Relaxed structures from a DFT study of Si(OEt)4 adsorbed on bare C54-TiSi2(001)

They can include metastable forms and reference structures, such as a clean host or a free molecule. Learned potentials proposed many of the starting structures, and made any amorphous part.

A slab (8 C, 20 H, 4 O, 65 Si and 32 Ti atoms), relaxed in r2SCAN+rVV10 with the first 48 atoms held:
129
Lattice="12.5473 0 0 -1.763 12.492 0 0 0 30" pbc="T T F"
Si 4.962 0.254 5
Ti 2.242 0.781 5
Si 12.07 1.307 5
Si 9.447 1.816 5
Ti 6.727 2.342 5
Si 4.008 2.869 5
Si 1.384 3.377 5
Ti 11.212 3.904 5
Si 8.493 4.43 5
Si 5.869 4.939 5
Ti 3.15 5.465 5
Si 0.43 5.992 5
Si 10.354 6.5 5
Ti 7.635 7.027 5
Si 4.915 7.553 5
Si 2.292 8.062 5
Ti -0.428 8.588 5
Si 9.4 9.115 5
Si 6.776 9.623 5
Ti 4.057 10.15 5
Si 1.337 10.676 5
Si -1.286 11.184 5
Ti 8.542 11.711 5
Si 5.822 12.238 5
Ti 0 0 7.127
Si 9.828 0.527 7.127
Si 7.204 1.035 7.127
Ti 4.485 1.562 7.127
Si 1.765 2.088 7.127
Si 11.689 2.596 7.127
Ti 8.97 3.123 7.127
Si 6.25 3.65 7.127
Si 3.627 4.158 7.127
Ti 0.907 4.684 7.127
Si 10.735 5.211 7.127
Si 8.112 5.719 7.127
Ti 5.392 6.246 7.127
Si 2.673 6.773 7.127
Si 0.049 7.281 7.127
Ti 9.877 7.808 7.127
Si 7.157 8.334 7.127
Si 4.534 8.842 7.127
Ti 1.815 9.369 7.127
Si -0.905 9.896 7.127
Si 9.019 10.404 7.127
Ti 6.299 10.931 7.127
Si 3.58 11.457 7.127
Si 0.956 11.965 7.127
Ti 2.695 3.13 9.249
Ti 11.657 6.244 9.249
Ti 8.104 9.374 9.246
Si 2.728 10.429 9.23
Ti 6.28 0.003 9.252
Si 3.543 0.573 9.297
Si 0.914 1.065 9.264
Ti 10.758 1.56 9.343
Si 8.05 2.068 9.261
Si 5.427 2.563 9.293
Si -0.032 3.702 9.289
Si 9.879 4.186 9.258
Ti 7.168 4.686 9.309
Si 4.454 5.212 9.288
Si 1.849 5.705 9.327
Si 8.921 6.813 9.286
Si 6.321 7.324 9.292
Ti 3.611 7.799 9.338
Si 0.917 8.281 9.276
Si 10.829 8.791 9.288
Si 5.367 9.912 9.324
Ti 0.027 10.931 9.325
Si 9.873 11.431 9.259
Si 7.244 11.925 9.285
Si 3.099 9.303 11.292
Si 11.299 0.06 11.39
Ti 8.574 0.751 11.391
Si 5.801 1.237 11.432
Ti 0.399 2.392 11.39
Si 10.235 3.065 11.38
Si 7.691 3.216 11.382
Ti 4.991 3.897 11.405
Si 2.31 4.343 11.444
Si -0.439 5.004 11.433
Ti 9.344 5.495 11.398
Si 6.621 6.09 11.371
Si 11.193 7.446 11.446
Si 8.545 8.122 11.414
Si 0.525 9.453 11.359
Ti 10.402 10.109 11.388
Si 7.633 10.623 11.419
Ti 2.21 11.722 11.395
Si -0.472 12.429 11.391
Si 3.142 1.907 11.455
Si 4.95 11.278 11.457
Si 4.084 6.445 11.559
Ti 1.365 6.999 11.587
Ti 5.838 8.624 11.589
O 1.911 6.971 13.543
O 5.45 8.228 13.523
Si 3.714 7.494 13.728
H 2.255 10.648 13.954
H 4.073 4.591 14.237
H 0.497 4.723 14.24
H 5.664 5.371 14.349
H 1.252 9.232 14.259
H 6.57 9.77 14.313
H 7.961 7.68 14.359
O 3.303 8.96 14.389
H 0.102 7.168 14.506
C 6.15 8.816 14.646
C 2.162 9.744 14.589
C 1.09 6.742 14.71
C 4.7 5.25 14.863
C 0.982 5.274 15.048
O 4.069 6.514 15.016
C 7.236 7.894 15.148
H 1.968 4.845 15.224
H 5.412 9.021 15.422
H 6.814 6.955 15.505
H 1.541 7.287 15.543
H 0.385 5.154 15.955
H 7.766 8.369 15.978
C 2.063 10.17 16.039
H 5.386 3.652 16.125
C 4.903 4.626 16.224
H 1.2 10.823 16.181
H 2.963 10.71 16.337
H 3.946 4.491 16.731
H 1.954 9.301 16.691
H 5.53 5.265 16.848

A slab (8 C, 20 H, 4 O, 65 Si and 32 Ti atoms), relaxed in r2SCAN+rVV10 with the first 48 atoms held:
129
Lattice="12.5473 0 0 -1.763 12.492 0 0 0 30" pbc="T T F"
Si 4.962 0.254 5
Ti 2.242 0.781 5
Si 12.07 1.307 5
Si 9.447 1.816 5
Ti 6.727 2.342 5
Si 4.008 2.869 5
Si 1.384 3.377 5
Ti 11.212 3.904 5
Si 8.493 4.43 5
Si 5.869 4.939 5
Ti 3.15 5.465 5
Si 0.43 5.992 5
Si 10.354 6.5 5
Ti 7.635 7.027 5
Si 4.915 7.553 5
Si 2.292 8.062 5
Ti -0.428 8.588 5
Si 9.4 9.115 5
Si 6.776 9.623 5
Ti 4.057 10.15 5
Si 1.337 10.676 5
Si -1.286 11.184 5
Ti 8.542 11.711 5
Si 5.822 12.238 5
Ti 0 0 7.127
Si 9.828 0.527 7.127
Si 7.204 1.035 7.127
Ti 4.485 1.562 7.127
Si 1.765 2.088 7.127
Si 11.689 2.596 7.127
Ti 8.97 3.123 7.127
Si 6.25 3.65 7.127
Si 3.627 4.158 7.127
Ti 0.907 4.684 7.127
Si 10.735 5.211 7.127
Si 8.112 5.719 7.127
Ti 5.392 6.246 7.127
Si 2.673 6.773 7.127
Si 0.049 7.281 7.127
Ti 9.877 7.808 7.127
Si 7.157 8.334 7.127
Si 4.534 8.842 7.127
Ti 1.815 9.369 7.127
Si -0.905 9.896 7.127
Si 9.019 10.404 7.127
Ti 6.299 10.931 7.127
Si 3.58 11.457 7.127
Si 0.956 11.965 7.127
Ti 6.274 0.001 9.248
Ti 2.706 3.126 9.242
Ti 11.66 6.252 9.246
Si 0.89 8.315 9.242
Ti 8.061 9.36 9.226
Si 3.529 0.566 9.274
Si 0.889 1.091 9.327
Ti 10.746 1.572 9.31
Si 8.057 2.056 9.264
Si 5.433 2.544 9.282
Si -0.03 3.679 9.317
Si 9.884 4.182 9.264
Ti 7.178 4.683 9.345
Si 4.479 5.184 9.254
Si 1.846 5.678 9.291
Si 8.929 6.82 9.288
Si 6.302 7.307 9.257
Ti 3.603 7.807 9.339
Si 10.804 8.814 9.321
Si 5.347 9.946 9.284
Si 2.718 10.434 9.266
Si 9.877 11.392 9.26
Si 7.235 11.918 9.303
Ti 0.015 10.94 9.368
Si 11.182 0.052 11.293
Si 0.593 9.436 11.33
Ti 8.564 0.731 11.426
Si 3.193 1.859 11.378
Si 10.243 3.054 11.369
Si 7.701 3.176 11.39
Ti 5.022 3.864 11.378
Si 2.265 4.383 11.434
Si -0.428 5.035 11.423
Ti 9.365 5.506 11.392
Si 6.651 6.191 11.392
Si 4.119 6.291 11.385
Ti 1.419 7.006 11.388
Si 8.538 8.139 11.409
Ti 5.762 8.622 11.382
Si 3.124 9.317 11.401
Si 7.623 10.549 11.43
Ti 2.237 11.761 11.41
Si 5.853 1.207 11.461
Si 11.237 7.45 11.456
Ti 10.353 10.116 11.546
Si 4.941 11.299 11.457
Si -0.384 12.414 11.457
Ti 0.44 2.415 11.594
O 10.953 10.545 13.429
O 0.603 1.804 13.527
H 1.409 11.308 13.612
H 7.474 12.463 13.578
Si -1.249 12.381 13.659
H 10.902 1.84 14.019
H 0.622 4.536 14.079
H 3.548 0.473 14.182
H -1.057 8.735 14.233
H 8.99 8.825 14.298
C 9.306 0.51 14.538
C 1.321 12.013 14.476
O 9.889 12.472 14.532
H 8.585 1.331 14.566
H 2.131 2.636 14.628
C 10.971 9.643 14.562
C 10.72 1.024 14.725
C 1.044 2.509 14.707
O -0.039 12.208 14.791
H 11.829 3.746 14.921
C 0.368 3.847 14.885
C 9.586 9.317 15.07
H -0.979 10.121 15.34
H 7.263 12.266 15.294
H 9.073 10.225 15.383
H 3.108 11.271 15.401
H 0.846 1.863 15.565
C 2.053 11.404 15.65
H 10.842 1.429 15.737
H 0.7 4.29 15.828
H 9.666 8.641 15.925
H 1.629 10.432 15.905
H 1.975 12.056 16.521

A slab (8 C, 20 H, 4 O, 65 Si and 32 Ti atoms), relaxed in r2SCAN+rVV10 with the first 48 atoms held:
129
Lattice="12.5473 0 0 -1.763 12.492 0 0 0 30" pbc="T T F"
Si 4.962 0.254 5
Ti 2.242 0.781 5
Si 12.07 1.307 5
Si 9.447 1.816 5
Ti 6.727 2.342 5
Si 4.008 2.869 5
Si 1.384 3.377 5
Ti 11.212 3.904 5
Si 8.493 4.43 5
Si 5.869 4.939 5
Ti 3.15 5.465 5
Si 0.43 5.992 5
Si 10.354 6.5 5
Ti 7.635 7.027 5
Si 4.915 7.553 5
Si 2.292 8.062 5
Ti -0.428 8.588 5
Si 9.4 9.115 5
Si 6.776 9.623 5
Ti 4.057 10.15 5
Si 1.337 10.676 5
Si -1.286 11.184 5
Ti 8.542 11.711 5
Si 5.822 12.238 5
Ti 0 0 7.127
Si 9.828 0.527 7.127
Si 7.204 1.035 7.127
Ti 4.485 1.562 7.127
Si 1.765 2.088 7.127
Si 11.689 2.596 7.127
Ti 8.97 3.123 7.127
Si 6.25 3.65 7.127
Si 3.627 4.158 7.127
Ti 0.907 4.684 7.127
Si 10.735 5.211 7.127
Si 8.112 5.719 7.127
Ti 5.392 6.246 7.127
Si 2.673 6.773 7.127
Si 0.049 7.281 7.127
Ti 9.877 7.808 7.127
Si 7.157 8.334 7.127
Si 4.534 8.842 7.127
Ti 1.815 9.369 7.127
Si -0.905 9.896 7.127
Si 9.019 10.404 7.127
Ti 6.299 10.931 7.127
Si 3.58 11.457 7.127
Si 0.956 11.965 7.127
Ti 6.288 0.009 9.236
Si 0.908 1.066 9.234
Ti 2.705 3.125 9.247
Ti 11.653 6.245 9.249
Si 6.298 7.306 9.249
Ti 8.072 9.365 9.239
Si 3.553 0.568 9.302
Ti 10.76 1.559 9.325
Si 8.061 2.051 9.256
Si 5.435 2.551 9.288
Si -0.032 3.688 9.286
Si 9.884 4.171 9.258
Ti 7.183 4.68 9.343
Si 4.468 5.195 9.262
Si 1.846 5.699 9.317
Si 8.933 6.83 9.289
Ti 3.613 7.806 9.324
Si 0.88 8.285 9.335
Si 10.828 8.82 9.321
Si 5.368 9.948 9.285
Si 2.739 10.448 9.257
Si 9.872 11.413 9.284
Si 7.259 11.915 9.283
Ti 0.038 10.922 9.358
Si -0.448 12.468 11.304
Si 11.296 0.112 11.385
Ti 8.608 0.733 11.388
Si 5.873 1.223 11.44
Ti 0.4 2.365 11.396
Si 10.236 3.046 11.387
Si 7.703 3.154 11.392
Ti 5.01 3.871 11.385
Si 2.242 4.343 11.426
Si -0.434 4.947 11.409
Ti 9.319 5.479 11.37
Si 6.663 6.2 11.376
Si 4.136 6.328 11.38
Si 11.114 7.474 11.401
Ti 5.797 8.627 11.382
Si 3.206 9.354 11.355
Si 0.695 9.56 11.443
Si 7.657 10.573 11.427
Si 4.978 11.315 11.449
Ti 2.265 11.766 11.426
Si 3.149 1.923 11.46
Si 8.523 8.159 11.456
Ti 1.378 6.967 11.59
Ti 10.382 10.134 11.556
O -1.37 10.239 13.425
O 1.321 7.62 13.515
H 2.391 11.177 13.607
Si 0.1 9.075 13.673
H 0.747 11.906 13.786
H 2.748 5.32 14.103
H -0.596 6.247 14.275
H 8.553 10.361 14.274
C 1.519 11.311 14.299
H 10.478 11.959 14.296
H 3.155 7.768 14.439
H 10.302 6.837 14.487
C 2.168 7.334 14.649
C 10.621 10.909 14.58
O 1.022 10.052 14.667
O -0.786 8.24 14.789
C 2.281 5.855 14.932
C 11.325 6.905 14.888
C 9.323 10.294 15.046
H 1.302 5.41 15.118
H 4.191 0.534 15.213
H 9.472 9.245 15.302
H -1.175 10.862 15.371
H 1.75 7.861 15.508
C 2.023 12.057 15.513
H 2.899 5.706 15.821
H 8.967 10.826 15.932
H 2.808 11.486 16.011
H 1.208 12.218 16.22
C 11.345 6.472 16.338
H 10.999 5.44 16.431
H -0.191 6.536 16.745
H 10.697 7.112 16.939

The free adsorbate (8 C, 20 H, 4 O and 1 Si atoms), relaxed in r2SCAN+rVV10:
33
pbc="F F F"
Si -0.062 0.179 -0.361
C -2.636 -2.086 -0.462
C -2.519 -0.685 -1.024
O -1.179 -0.374 -1.404
H -2.062 -2.183 0.46
H -2.268 -2.817 -1.183
H -3.68 -2.316 -0.241
H -2.879 0.048 -0.292
H -3.127 -0.582 -1.926
C 1.621 -2.892 1.456
C 1.019 -2.19 0.263
O 0.454 -0.951 0.691
H 2.048 -3.851 1.158
H 2.41 -2.284 1.901
H 0.86 -3.07 2.216
H 1.782 -2.007 -0.504
H 0.237 -2.807 -0.194
C 3.412 0.536 -0.536
C 2.245 1.451 -0.842
O 1.122 0.721 -1.335
H 4.283 1.123 -0.239
H 3.166 -0.145 0.28
H 3.675 -0.052 -1.416
H 1.964 2.02 0.053
H 2.517 2.168 -1.62
C -1.95 3.273 1.162
C -1.181 2.555 0.08
O -0.652 1.341 0.615
H -1.299 3.491 2.01
H -2.354 4.213 0.782
H -2.778 2.657 1.516
H -1.832 2.336 -0.776
H -0.358 3.178 -0.289

A slab (8 C, 20 H, 4 O, 65 Si and 32 Ti atoms), relaxed in rev-vdW-DF2 with the first 48 atoms held:
129
Lattice="12.6175 0 0 -1.7729 12.5619 0 0 0 30.168" pbc="T T F"
Si 4.99 0.255 5.028
Ti 2.255 0.785 5.028
Si 12.138 1.314 5.028
Si 9.5 1.826 5.028
Ti 6.765 2.355 5.028
Si 4.03 2.885 5.028
Si 1.392 3.396 5.028
Ti 11.275 3.926 5.028
Si 8.541 4.455 5.028
Si 5.902 4.967 5.028
Ti 3.168 5.496 5.028
Si 0.432 6.026 5.028
Si 10.412 6.536 5.028
Ti 7.678 7.066 5.028
Si 4.942 7.595 5.028
Si 2.305 8.107 5.028
Ti -0.43 8.636 5.028
Si 9.453 9.166 5.028
Si 6.814 9.677 5.028
Ti 4.08 10.207 5.028
Si 1.344 10.736 5.028
Si -1.293 11.247 5.028
Ti 8.59 11.777 5.028
Si 5.855 12.306 5.028
Ti 0 0 7.167
Si 9.883 0.53 7.167
Si 7.244 1.041 7.167
Ti 4.51 1.571 7.167
Si 1.775 2.1 7.167
Si 11.755 2.611 7.167
Ti 9.02 3.141 7.167
Si 6.285 3.67 7.167
Si 3.647 4.181 7.167
Ti 0.912 4.71 7.167
Si 10.795 5.24 7.167
Si 8.157 5.751 7.167
Ti 5.422 6.281 7.167
Si 2.688 6.811 7.167
Si 0.049 7.322 7.167
Ti 9.932 7.852 7.167
Si 7.197 8.381 7.167
Si 4.559 8.892 7.167
Ti 1.825 9.421 7.167
Si -0.91 9.951 7.167
Si 9.069 10.462 7.167
Ti 6.334 10.992 7.167
Si 3.6 11.521 7.167
Si 0.961 12.032 7.167
Si 3.589 0.52 9.322
Si 0.943 1.006 9.342
Ti 10.822 1.571 9.299
Si 8.079 2.139 9.339
Si 5.43 2.622 9.322
Si -0.002 3.657 9.316
Si 9.963 4.139 9.338
Ti 7.22 4.707 9.299
Si 4.488 5.259 9.324
Si 1.811 5.792 9.342
Si 9.008 6.793 9.318
Ti 3.633 7.842 9.344
Si 10.855 8.903 9.317
Si 5.439 9.925 9.34
Si 2.75 10.444 9.298
Ti 0.018 10.996 9.298
Si 9.903 11.566 9.343
Si 7.252 12.058 9.308
Ti 6.315 0.008 9.364
Ti 2.709 3.137 9.358
Ti 11.718 6.283 9.369
Si 6.37 7.297 9.374
Si 0.891 8.408 9.369
Ti 8.151 9.424 9.372
Si 2.238 4.595 11.433
Si -0.352 4.824 11.449
Ti 9.532 5.462 11.446
Si 3.114 9.215 11.376
Ti 10.339 10.237 11.446
Si 7.638 10.91 11.435
Ti 2.33 11.736 11.449
Si 11.273 0.368 11.525
Ti 8.506 0.811 11.451
Si 5.779 1.46 11.463
Si 3.22 1.677 11.468
Ti 0.523 2.343 11.451
Si 10.375 2.798 11.509
Si 7.684 3.457 11.496
Ti 4.904 3.962 11.452
Si 6.744 5.915 11.495
Si 11.215 7.742 11.453
Si 8.634 7.935 11.455
Si 0.446 9.773 11.502
Si 5.051 11.129 11.452
Si -0.421 12.24 11.504
Si 4.048 6.591 11.568
Ti 1.319 7.105 11.636
Ti 5.924 8.623 11.606
O 5.509 8.285 13.542
O 1.836 7.122 13.596
Si 3.702 7.571 13.787
H 4.245 4.628 13.907
H 2.748 10.685 13.919
H 6.946 9.655 14.131
H 0.337 4.901 14.296
H 5.789 5.443 14.319
H 1.43 9.55 14.299
H 0.009 7.379 14.536
C 6.29 8.899 14.6
C 4.775 5.222 14.7
H 7.771 7.317 14.655
C 2.402 9.927 14.667
C 0.99 6.921 14.756
O 3.353 8.891 14.754
O 4.064 6.425 14.952
C 0.838 5.453 15.105
H 1.821 4.999 15.288
C 7.118 7.871 15.348
H 5.589 9.421 15.268
H 1.448 7.469 15.595
H 5.4 3.459 15.774
H 6.471 7.16 15.878
C 4.85 4.393 15.967
H 0.231 5.354 16.018
C 2.249 10.595 16.021
H 1.526 11.421 15.953
H 7.755 8.379 16.088
H 3.845 4.138 16.331
H 3.212 11 16.364
H 5.372 4.95 16.759
H 1.891 9.874 16.77

A slab (8 C, 20 H, 4 O, 65 Si and 32 Ti atoms), relaxed in vdW-DF2 with the first 48 atoms held:
129
Lattice="12.8861 0 0 -1.8106 12.8293 0 0 0 30.81" pbc="T T F"
Si 5.096 0.261 5.135
Ti 2.303 0.802 5.135
Si 12.396 1.342 5.135
Si 9.702 1.865 5.135
Ti 6.909 2.405 5.135
Si 4.116 2.946 5.135
Si 1.421 3.468 5.135
Ti 11.515 4.009 5.135
Si 8.722 4.55 5.135
Si 6.028 5.072 5.135
Ti 3.235 5.613 5.135
Si 0.442 6.154 5.135
Si 10.634 6.676 5.135
Ti 7.841 7.217 5.135
Si 5.048 7.757 5.135
Si 2.354 8.28 5.135
Ti -0.44 8.82 5.135
Si 9.654 9.361 5.135
Si 6.959 9.883 5.135
Ti 4.166 10.424 5.135
Si 1.373 10.964 5.135
Si -1.321 11.486 5.135
Ti 8.773 12.027 5.135
Si 5.979 12.568 5.135
Ti 0 0 7.319
Si 10.093 0.541 7.319
Si 7.399 1.063 7.319
Ti 4.606 1.604 7.319
Si 1.813 2.144 7.319
Si 12.005 2.666 7.319
Ti 9.212 3.207 7.319
Si 6.419 3.749 7.319
Si 3.725 4.27 7.319
Ti 0.931 4.811 7.319
Si 11.025 5.352 7.319
Si 8.331 5.873 7.319
Ti 5.538 6.415 7.319
Si 2.745 6.956 7.319
Si 0.05 7.478 7.319
Ti 10.144 8.019 7.319
Si 7.35 8.559 7.319
Si 4.656 9.081 7.319
Ti 1.864 9.622 7.319
Si -0.929 10.163 7.319
Si 9.262 10.685 7.319
Ti 6.469 11.226 7.319
Si 3.677 11.766 7.319
Si 0.982 12.288 7.319
Si 4.512 5.412 9.441
Si 2.704 10.783 9.441
Si 3.626 0.647 9.503
Si 0.975 0.97 9.499
Ti 11.023 1.623 9.502
Si 5.532 2.674 9.464
Ti 2.76 3.216 9.453
Si 0.098 3.705 9.465
Si 10.011 4.306 9.471
Ti 7.329 4.829 9.543
Si 9.184 6.971 9.464
Si 6.452 7.507 9.522
Ti 8.34 9.638 9.531
Si 5.656 10.102 9.484
Si 10.136 11.823 9.473
Si 7.309 12.309 9.518
Ti 6.41 0.004 9.606
Si 8.281 2.184 9.557
Ti 11.971 6.39 9.617
Si 0.875 8.527 9.594
Si 11.193 9.009 9.553
Ti 0.065 11.165 9.582
Si 1.881 5.826 9.661
Ti 3.633 8.041 9.659
Si 11.448 3.806 11.324
Si 4.16 10.365 11.351
Ti 5.085 4.156 11.532
Ti 10.411 10.425 11.54
Si 11.485 0.185 11.619
Ti 0.59 2.277 11.612
Ti 9.57 5.643 11.639
Si 6.759 6.316 11.643
Si 8.838 8.111 11.577
Si 7.797 11.182 11.612
Ti 2.22 12.244 11.645
Ti 8.676 0.787 11.687
Si 5.899 1.68 11.666
Si 8.004 3.353 11.724
Si 1.547 9.704 11.684
Si -0.752 12.482 11.711
Si 3.343 2.071 11.787
Si 2.327 4.301 11.817
Ti 1.402 7.08 11.9
Si 11.314 8.015 11.889
Ti 6.246 8.883 11.943
Si 4.33 6.795 11.983
Si -0.821 5.88 12.437
Si 4.724 12.436 12.59
O 6.527 9.043 13.743
H 5.128 4.445 13.93
O 1.989 7.017 14.043
Si 3.72 7.023 14.281
H 4.301 10.19 14.591
H 2.601 9.709 14.668
H 3.75 3.783 14.835
H 0.131 7.518 14.818
C 4.626 4.432 14.918
H 8.299 7.349 14.922
H 8.033 9.861 14.876
C 7.164 9.201 15.01
H 0.461 5.025 15.129
C 1.059 7.107 15.212
C 3.561 9.66 15.195
O 4.204 5.765 15.263
O 3.988 8.276 15.335
C 7.594 7.849 15.591
H 5.924 2.895 15.697
H 6.724 7.206 15.739
H 6.462 9.7 15.686
C 0.846 5.741 15.857
H 1.493 7.816 15.918
C 5.615 3.912 15.957
H 6.502 4.548 15.995
H 1.776 5.359 16.279
H 3.165 11.341 16.487
H 8.083 8 16.558
C 3.447 10.289 16.582
H 0.112 5.839 16.663
H 5.153 3.898 16.946
H 4.402 10.231 17.109
H 2.691 9.779 17.184

A slab (8 C, 20 H, 4 O, 65 Si and 32 Ti atoms), relaxed in optB88-vdW with the first 48 atoms held:
129
Lattice="12.6778 0 0 -1.7814 12.6219 0 0 0 30.312" pbc="T T F"
Si 5.014 0.257 5.052
Ti 2.265 0.789 5.052
Si 12.195 1.321 5.052
Si 9.545 1.835 5.052
Ti 6.797 2.366 5.052
Si 4.05 2.899 5.052
Si 1.398 3.412 5.052
Ti 11.329 3.945 5.052
Si 8.581 4.476 5.052
Si 5.93 4.99 5.052
Ti 3.183 5.522 5.052
Si 0.434 6.054 5.052
Si 10.462 6.568 5.052
Ti 7.714 7.1 5.052
Si 4.966 7.632 5.052
Si 2.316 8.146 5.052
Ti -0.433 8.677 5.052
Si 9.498 9.21 5.052
Si 6.847 9.723 5.052
Ti 4.099 10.256 5.052
Si 1.351 10.787 5.052
Si -1.299 11.3 5.052
Ti 8.631 11.833 5.052
Si 5.883 12.365 5.052
Ti 0 0 7.201
Si 9.93 0.532 7.201
Si 7.279 1.046 7.201
Ti 4.532 1.578 7.201
Si 1.783 2.11 7.201
Si 11.811 2.623 7.201
Ti 9.063 3.156 7.201
Si 6.315 3.688 7.201
Si 3.665 4.201 7.201
Ti 0.916 4.733 7.201
Si 10.847 5.265 7.201
Si 8.196 5.779 7.201
Ti 5.448 6.311 7.201
Si 2.701 6.843 7.201
Si 0.049 7.357 7.201
Ti 9.98 7.889 7.201
Si 7.231 8.421 7.201
Si 4.581 8.934 7.201
Ti 1.834 9.466 7.201
Si -0.914 9.999 7.201
Si 9.113 10.512 7.201
Ti 6.364 11.045 7.201
Si 3.617 11.576 7.201
Si 0.966 12.089 7.201
Ti 6.346 0.004 9.346
Ti 2.723 3.164 9.333
Si 9.972 4.221 9.35
Ti 11.778 6.308 9.336
Ti 8.191 9.468 9.329
Si 2.742 10.534 9.314
Si 3.585 0.59 9.378
Si 0.911 1.075 9.355
Ti 10.868 1.575 9.439
Si 8.145 2.089 9.353
Si 5.479 2.587 9.377
Si -0.024 3.744 9.377
Ti 7.246 4.729 9.404
Si 4.505 5.268 9.364
Si 1.861 5.762 9.425
Si 9.02 6.891 9.376
Si 6.381 7.394 9.386
Si 0.931 8.371 9.376
Si 10.937 8.873 9.377
Si 5.436 10.012 9.414
Ti 0.029 11.045 9.423
Si 9.989 11.554 9.35
Si 7.315 12.041 9.374
Ti 3.647 7.883 9.461
Si 3.145 9.456 11.421
Si 11.417 0.05 11.507
Ti 8.662 0.746 11.473
Si 5.83 1.273 11.541
Ti 0.409 2.423 11.477
Si 10.349 3.107 11.5
Si 7.777 3.224 11.504
Ti 5.051 3.943 11.474
Si -0.45 5.055 11.549
Ti 9.422 5.548 11.476
Si 6.676 6.146 11.477
Si 8.657 8.224 11.531
Si 0.556 9.551 11.482
Ti 10.525 10.214 11.467
Si 7.729 10.718 11.541
Ti 2.226 11.864 11.46
Si -0.48 12.569 11.504
Si 3.181 1.949 11.584
Si 2.357 4.371 11.562
Si 11.283 7.502 11.571
Si 5.021 11.368 11.557
Si 4.128 6.483 11.695
Ti 1.346 7.056 11.681
Ti 5.93 8.708 11.676
O 1.917 6.991 13.644
O 5.521 8.302 13.617
Si 3.754 7.541 13.826
H 2.118 10.735 14.228
H 0.566 4.659 14.289
O 3.323 9.097 14.275
H 6.478 9.964 14.415
H 8.101 8.034 14.455
H 1.246 9.216 14.458
H 4.178 4.693 14.553
H 5.738 5.544 14.638
H 0.082 7.096 14.597
C 6.164 8.963 14.745
C 2.16 9.756 14.744
C 1.088 6.699 14.804
C 1.024 5.215 15.115
C 4.769 5.415 15.148
O 4.08 6.672 15.211
C 7.349 8.159 15.245
H 2.024 4.809 15.302
H 5.41 9.086 15.531
H 7.035 7.169 15.592
H 1.509 7.238 15.661
H 0.414 5.062 16.016
H 7.821 8.684 16.087
C 2.236 9.98 16.246
H 5.496 3.927 16.53
H 3.126 10.568 16.499
C 4.972 4.891 16.556
H 1.349 10.525 16.592
H 2.292 9.026 16.784
H 4.008 4.752 17.059
H 5.568 5.598 17.146

The free adsorbate (8 C, 20 H, 4 O and 1 Si atoms), relaxed in optB88-vdW:
33
pbc="F F F"
Si -0.004 -0.001 -0.001
C -1.736 -2.896 0.308
C -2.173 -1.609 -0.374
O -1.054 -0.877 -0.899
H -1.096 -2.681 1.172
H -1.175 -3.53 -0.387
H -2.614 -3.454 0.657
H -2.73 -0.97 0.325
H -2.825 -1.827 -1.23
C 0.33 2.626 2.107
C -0.362 1.298 2.367
O -0.896 0.728 1.161
H 0.687 3.056 3.051
H 1.19 2.493 1.44
H -0.361 3.336 1.64
H 0.333 0.583 2.83
H -1.214 1.432 3.046
C 2.099 -2.566 -0.685
C 2.364 -1.339 0.172
O 1.16 -0.843 0.78
H 1.633 -3.36 -0.089
H 1.428 -2.323 -1.517
H 3.04 -2.948 -1.098
H 3.046 -1.583 0.996
H 2.824 -0.541 -0.427
C -0.679 2.839 -1.73
C 0.159 1.648 -2.165
O 0.773 0.99 -1.045
H -0.069 3.556 -1.17
H -1.097 3.347 -2.607
H -1.508 2.518 -1.088
H -0.454 0.925 -2.721
H 0.98 1.971 -2.818

A slab (64 Si and 32 Ti atoms), relaxed in vdW-DF2 with the first 48 atoms held:
96
Lattice="12.8861 0 0 -1.8106 12.8293 0 0 0 30.81" pbc="T T F"
Si 5.096 0.261 5.135
Ti 2.303 0.802 5.135
Si 12.396 1.342 5.135
Si 9.702 1.865 5.135
Ti 6.909 2.405 5.135
Si 4.116 2.946 5.135
Si 1.421 3.468 5.135
Ti 11.515 4.009 5.135
Si 8.722 4.55 5.135
Si 6.028 5.072 5.135
Ti 3.235 5.613 5.135
Si 0.442 6.154 5.135
Si 10.634 6.676 5.135
Ti 7.841 7.217 5.135
Si 5.048 7.757 5.135
Si 2.354 8.28 5.135
Ti -0.44 8.82 5.135
Si 9.654 9.361 5.135
Si 6.959 9.883 5.135
Ti 4.166 10.424 5.135
Si 1.373 10.964 5.135
Si -1.321 11.486 5.135
Ti 8.773 12.027 5.135
Si 5.979 12.568 5.135
Ti 0 0 7.319
Si 10.093 0.541 7.319
Si 7.399 1.063 7.319
Ti 4.606 1.604 7.319
Si 1.813 2.144 7.319
Si 12.005 2.666 7.319
Ti 9.212 3.207 7.319
Si 6.419 3.749 7.319
Si 3.725 4.27 7.319
Ti 0.931 4.811 7.319
Si 11.025 5.352 7.319
Si 8.331 5.873 7.319
Ti 5.538 6.415 7.319
Si 2.745 6.956 7.319
Si 0.05 7.478 7.319
Ti 10.144 8.019 7.319
Si 7.35 8.559 7.319
Si 4.656 9.081 7.319
Ti 1.864 9.622 7.319
Si -0.929 10.163 7.319
Si 9.262 10.685 7.319
Ti 6.469 11.226 7.319
Si 3.677 11.766 7.319
Si 0.982 12.288 7.319
Si 3.634 0.583 9.407
Si 0.967 0.964 9.51
Ti 11.036 1.614 9.502
Si 5.535 2.663 9.47
Ti 2.775 3.211 9.547
Si 0.112 3.686 9.479
Si 10.074 4.266 9.503
Si 4.554 5.444 9.487
Si 9.215 6.958 9.48
Si 6.445 7.461 9.475
Ti 8.298 9.624 9.535
Si 5.584 10.172 9.461
Si 2.676 10.822 9.464
Si 10.128 11.815 9.471
Ti 6.406 0.001 9.608
Si 8.291 2.168 9.568
Ti 7.373 4.814 9.559
Si 1.866 5.803 9.556
Ti -0.891 6.375 9.634
Ti 3.647 8.075 9.56
Si 0.881 8.59 9.562
Si 11.181 9.005 9.565
Ti 0.027 11.171 9.566
Si 7.315 12.277 9.557
Si 11.546 3.83 11.395
Ti 5.204 4.146 11.548
Si 4.084 10.444 11.457
Ti 10.396 10.413 11.537
Si 11.401 0.131 11.61
Ti 0.739 2.278 11.611
Ti 9.619 5.623 11.639
Si 8.758 8.073 11.626
Ti 6.118 8.87 11.578
Ti 2.033 12.351 11.625
Ti 8.611 0.739 11.704
Si 5.909 1.692 11.654
Si 8.044 3.305 11.742
Si 6.748 6.368 11.668
Si 4.199 6.621 11.655
Ti 1.379 7.147 11.66
Si 1.596 9.777 11.741
Si 7.753 11.105 11.689
Si -0.797 12.455 11.74
Si 2.433 4.694 11.858
Si 11.215 7.998 11.922
Si 3.282 2.541 12.22
Si -0.762 5.957 12.527
Si 4.56 12.483 12.684
